Relaxed structures from a DFT study of the reaction C2H6ClOSi* + H* → C2H7ClOSi at a full inhibitor layer of dichlorodimethylsilane (bound by SiMe2Cl2 + H* → SiC2H6Cl* + HCl; 3.6 per nm²) on amorphous Al2O3 with 7.2 OH per nm²

They can include metastable forms and reference structures, such as a clean host or a free molecule. Learned potentials proposed many of the starting structures, and made any amorphous part.

A slab (36 Al, 8 C, 4 Cl, 34 H, 61 O and 4 Si atoms), relaxed in r2SCAN+rVV10 with the first 52 atoms held:
147
Lattice="10.3634 0 0 -0.0736 10.699 0 0 0 30" pbc="T T F"
H 0.559 4.656 6
H 9.607 0.713 6.199
H 5.632 10.403 6.731
O 0.467 5.129 6.829
O 9.748 10.666 6.761
H 9.216 6.821 7.071
O 5.081 10.394 7.52
H 5.85 3.325 7.611
H 1.074 0.032 7.696
O 8.667 6.339 7.703
O 9.895 2.857 7.856
O 7.309 9.059 7.923
O 7.394 1.112 8.008
O 5.21 2.731 8.013
O 2.407 3.369 8.13
Al 9.449 4.684 8.081
Al 1.776 5.05 8.104
O 2.843 6.349 8.106
Al 8.641 10.293 8.097
O 1.708 0.529 8.281
Al 1.059 2.227 8.485
Al 5.694 1.061 8.626
O 7.882 4.029 8.639
O 9.609 8.793 8.656
Al 8.473 2.212 8.85
Al 5.698 9.097 8.78
Al 8.071 7.672 8.858
O 3.776 9.044 9.201
Al 3.864 3.176 9.336
O 0.419 4.942 9.326
O 9.387 0.712 9.424
Al 3.141 7.388 9.432
O 4.031 1.361 9.509
O 6.329 7.542 9.528
Al 2.936 10.63 9.5
O 5.972 10.427 9.972
Al 6.879 4.149 10.114
O 0.801 2.328 10.245
O 5.134 4.168 10.174
Al 10.305 8.272 10.16
O 1.593 7.613 10.329
O 9.011 7.104 10.36
O 7.605 2.534 10.503
O 2.728 4.054 10.619
Al 0.226 0.58 10.739
O 4.096 6.629 10.674
Al 0.954 4.024 10.781
O 1.936 10.629 10.955
O 7.274 5.504 11.122
Al 5.875 6.843 11.183
O 9.971 9.604 11.252
Al 4.009 4.947 11.604
Al 5.87 10.106 11.643
Al 8.893 5.926 11.699
O 10.065 4.542 11.947
Al 7.998 1.801 12.087
Al 1.997 7.274 12.084
O 9.72 1.299 12.225
O 6.369 8.462 12.232
O 4.376 10.539 12.513
O 6.868 0.533 12.589
O 2.491 5.654 12.577
O 5.239 5.959 12.607
O 0.285 7.431 12.656
Al 2.536 10.391 12.688
O 4.494 3.577 12.765
Al 10.094 9.131 12.898
O 7.595 3.113 13.15
O 2.731 8.54 13.08
O 2.298 1.414 13.315
O 8.627 5.921 13.493
O 0.869 10.231 13.551
Al 0.349 1.205 13.752
Al 3.516 2.528 13.76
Al 6.004 3.344 13.759
Al 9.722 4.336 13.81
Al 7.1 8.563 13.934
Al 5.389 0.225 14.038
O 8.84 8.594 13.957
Al 2.271 5.401 14.321
Al 5.151 6.175 14.303
O 0.246 2.877 14.379
Al 9.959 7.041 14.43
O 5.074 1.904 14.464
O 0.564 5.509 14.513
H 1.664 3.334 14.824
O 2.617 3.705 14.757
O 6.505 7.16 14.787
O 6.034 4.723 14.888
O 3.517 6.57 14.869
O 3.952 9.922 14.944
O 6.675 10.067 14.869
Al 2.834 8.336 14.957
O 9.404 0.88 15.058
Al 7.651 5.604 15.055
O 0.993 8.013 15.189
O 8.654 4.126 15.306
Al 9.345 2.567 15.821
Al 8.051 0.111 15.887
O 8.837 6.722 15.865
H 4.037 10.079 15.901
H 0.891 8.102 16.152
O 7.67 1.794 16.568
H 4.85 3.461 16.612
O 2.9 8.441 16.74
H 9.195 6.664 16.761
H 4.528 1.825 17.21
H 5.887 7.205 17.244
O 8.341 9.712 17.152
O 10.308 2.706 17.265
C 5.027 2.763 17.429
H 6.889 5.047 17.413
H 4.573 6.018 17.453
Cl 1.911 4.992 17.618
Si 6.835 2.626 17.734
H 8.529 4.486 17.833
C 5.055 6.899 17.883
C 7.469 4.35 18.023
Si 3.816 8.273 18.035
Cl 4.94 10.072 18.1
H 4.578 3.191 18.327
H 2.597 1.552 18.381
Si 0.846 3.345 18.423
Cl 10.164 7.61 18.391
H 0.579 10.665 18.537
Si 8.914 9.329 18.596
H 5.452 6.615 18.86
C 2.13 2.201 19.121
H 7.269 4.618 19.064
C 10.115 10.568 19.242
H 9.72 0.845 19.354
H 7.109 7.901 19.445
Cl 7.121 1.644 19.547
H 2.913 2.783 19.609
H 9.775 5.009 19.624
C 2.933 8.228 19.657
H 2.38 7.293 19.769
C 7.669 8.751 19.834
H 2.23 9.055 19.753
H 1.673 1.57 19.883
C 10.272 4.069 19.857
H 6.961 9.538 20.092
H 9.524 3.362 20.227
H 0.156 10.257 20.208
H 3.664 8.3 20.465
H 0.619 4.262 20.666
H 8.19 8.43 20.738

A slab (36 Al, 6 C, 3 Cl, 27 H, 60 O and 3 Si atoms), relaxed in r2SCAN+rVV10 with the first 52 atoms held:
135
Lattice="10.3634 0 0 -0.0736 10.699 0 0 0 30" pbc="T T F"
H 0.559 4.656 6
H 9.607 0.713 6.199
H 5.632 10.403 6.731
O 0.467 5.129 6.829
O 9.748 10.666 6.761
H 9.216 6.821 7.071
O 5.081 10.394 7.52
H 5.85 3.325 7.611
H 1.074 0.032 7.696
O 8.667 6.339 7.703
O 9.895 2.857 7.856
O 7.309 9.059 7.923
O 7.394 1.112 8.008
O 5.21 2.731 8.013
O 2.407 3.369 8.13
Al 9.449 4.684 8.081
Al 1.776 5.05 8.104
O 2.843 6.349 8.106
Al 8.641 10.293 8.097
O 1.708 0.529 8.281
Al 1.059 2.227 8.485
Al 5.694 1.061 8.626
O 7.882 4.029 8.639
O 9.609 8.793 8.656
Al 8.473 2.212 8.85
Al 5.698 9.097 8.78
Al 8.071 7.672 8.858
O 3.776 9.044 9.201
Al 3.864 3.176 9.336
O 0.419 4.942 9.326
O 9.387 0.712 9.424
Al 3.141 7.388 9.432
O 4.031 1.361 9.509
O 6.329 7.542 9.528
Al 2.936 10.63 9.5
O 5.972 10.427 9.972
Al 6.879 4.149 10.114
O 0.801 2.328 10.245
O 5.134 4.168 10.174
Al 10.305 8.272 10.16
O 1.593 7.613 10.329
O 9.011 7.104 10.36
O 7.605 2.534 10.503
O 2.728 4.054 10.619
Al 0.226 0.58 10.739
O 4.096 6.629 10.674
Al 0.954 4.024 10.781
O 1.936 10.629 10.955
O 7.274 5.504 11.122
Al 5.875 6.843 11.183
O 9.971 9.604 11.252
Al 4.009 4.947 11.604
Al 8.885 5.919 11.693
Al 5.945 10.141 11.687
O 10.083 4.563 11.961
Al 1.976 7.243 12.043
Al 8.081 1.766 12.06
O 9.831 1.359 12.215
O 6.341 8.419 12.218
O 7.283 0.296 12.429
O 2.496 5.656 12.606
O 5.224 5.955 12.607
O 4.459 10.58 12.635
O 0.305 7.475 12.708
Al 2.565 10.416 12.663
O 4.523 3.547 12.78
O 2.763 8.547 12.907
Al 10.074 9.179 12.903
O 7.583 3.002 13.187
O 2.308 1.427 13.308
O 8.65 5.935 13.492
O 0.903 10.225 13.558
Al 0.407 1.233 13.743
Al 3.524 2.53 13.776
Al 6.008 3.267 13.808
Al 9.76 4.367 13.833
Al 7.088 8.589 13.877
O 8.849 8.627 14.014
Al 5.177 6.185 14.296
Al 5.054 0.049 14.389
O 0.27 2.907 14.397
Al 2.29 5.42 14.358
O 0.581 5.553 14.544
Al 9.985 7.085 14.45
O 5.017 1.846 14.555
Al 2.85 8.364 14.685
H 1.661 3.354 14.823
O 2.627 3.721 14.759
O 6.545 7.164 14.771
O 6.588 10.055 14.843
O 6.049 4.722 14.864
O 3.534 6.644 14.883
O 9.419 0.901 14.997
Al 7.658 5.625 15.031
O 3.734 9.765 15.114
O 8.652 4.149 15.325
O 1.142 8.029 15.26
Al 8.074 0.06 15.744
Al 9.298 2.558 15.805
O 8.878 6.713 15.909
H 0.977 8.123 16.218
O 7.623 1.681 16.515
H 9.367 6.351 16.656
H 5.261 3.921 16.936
H 4.429 0.862 16.964
O 8.447 9.697 17.017
O 10.282 2.714 17.232
Cl 1.913 5.054 17.465
H 5.508 10.355 17.552
C 5.195 0.665 17.717
Si 6.528 1.951 17.727
C 5.891 3.68 17.79
H 6.712 4.401 17.837
Cl 0.199 7.793 18.22
H 0.79 0.119 18.348
Si 0.631 3.606 18.352
Si 9.131 9.365 18.424
H 4.702 0.669 18.692
H 5.3 3.793 18.703
H 9.088 5.142 18.735
H 2.49 2.054 18.816
C 10.271 10.667 19.066
H 9.846 0.919 19.212
H 7.411 7.794 19.177
C 1.835 2.683 19.423
C 9.779 4.575 19.363
Cl 7.452 1.697 19.583
C 7.897 8.669 19.615
H 7.126 9.409 19.842
H 2.457 3.403 19.959
H 9.184 3.89 19.971
H 10.282 5.285 20.021
H 0.351 10.341 20.01
H 1.336 2.048 20.154
H 8.368 8.364 20.551

A molecule (2 C, 1 Cl, 7 H, 1 O and 1 Si atoms), relaxed in r2SCAN+rVV10:
12
pbc="F F F"
O -0.33 1.787 -0.549
H -1.09 2.301 -0.272
Si -0.004 0.395 0.252
C -1.359 -0.854 0.063
H -1.496 -1.111 -0.99
H -1.128 -1.769 0.612
H -2.306 -0.469 0.445
C 1.636 -0.184 -0.362
H 1.588 -0.393 -1.433
H 1.949 -1.094 0.151
H 2.397 0.58 -0.199
Cl 0.143 0.811 2.282
